Crystal record: La3AuGa3Ge2 (P-62m)

The starting structure is a guess, made by putting other elements into a known structure and scaling its cell.

Our DFT code relaxed the cell in r2SCAN, with our DFT code's soft PAW datasets, plane waves to 500 eV, Gaussian smearing of 0.1 eV. That geometry also served for the hybrid HSE06 (our DFT code). A copy was also relaxed with PBEsol (our DFT code).

Computing times, on virtual CPUs of a shared AMD EPYC server
Method | k-points | One run
r2SCAN (our DFT code) | 5×5×8 | 74 s on 1 CPU
PBEsol (our DFT code) | 5×5×8 | 42 s on 1 CPU
r2SCAN+D3(BJ)-ATM+SOC (our DFT code) | 5×5×8 | 88 s on 2 CPUs
HSE06 (our DFT code) | 5×5×8 | 2 min on 8 CPUs
HISS (our DFT code) | 5×5×8 | 2.6 min on 8 CPUs
One run is the wall time to compute the 9-atom cell from scratch, at fixed geometry with those k-points, plus any analysis of its bands, orbitals and charges, which differs between methods.

HSE06 tends to make a metal's bands too wide and its moments too large, so a GGA is often nearer to measurement. The density of states is a broadened average over interpolated bands, and can be 20% or more from the value at the Fermi level itself.

Property | Method and value
Formation energy (eV/atom) | r2SCAN gives −0.748, PBEsol gives −0.726
Volume per atom (Å³) | r2SCAN gives 23.26, PBEsol gives 22.40
Bulk modulus (GPa) | PBEsol gives 74
Density of states at E_F (states/eV per atom) | r2SCAN gives 0.49, HSE06 gives 0.40, PBEsol gives 0.46
Shear modulus (GPa) | PBEsol gives 26
Highest phonon at Γ (cm⁻¹) | PBEsol gives 195

It has no band gap in r2SCAN. It has none in HSE06 or HISS either. r2SCAN in the program GPAW has no result, as it didn't converge within the allowed steps.

At 0 K, PBEsol finds no imaginary vibration at the zone centre, though the machine-learned potential PET-MAD-S 1.6 finds it unstable against strain.

data_La3AuGa3Ge2
_symmetry_space_group_name_H-M 'P-62m'
_symmetry_Int_Tables_number 189
_cell_length_a 7.393
_cell_length_b 7.393
_cell_length_c 4.422
_cell_angle_alpha 90
_cell_angle_beta 90
_cell_angle_gamma 120
loop_
_atom_site_label
_atom_site_fract_x
_atom_site_fract_y
_atom_site_fract_z
Ga1 0 0.2318 0.5
Ge1 0.3333 0.6667 0.5
La1 0 0.5888 0
Au1 0 0 0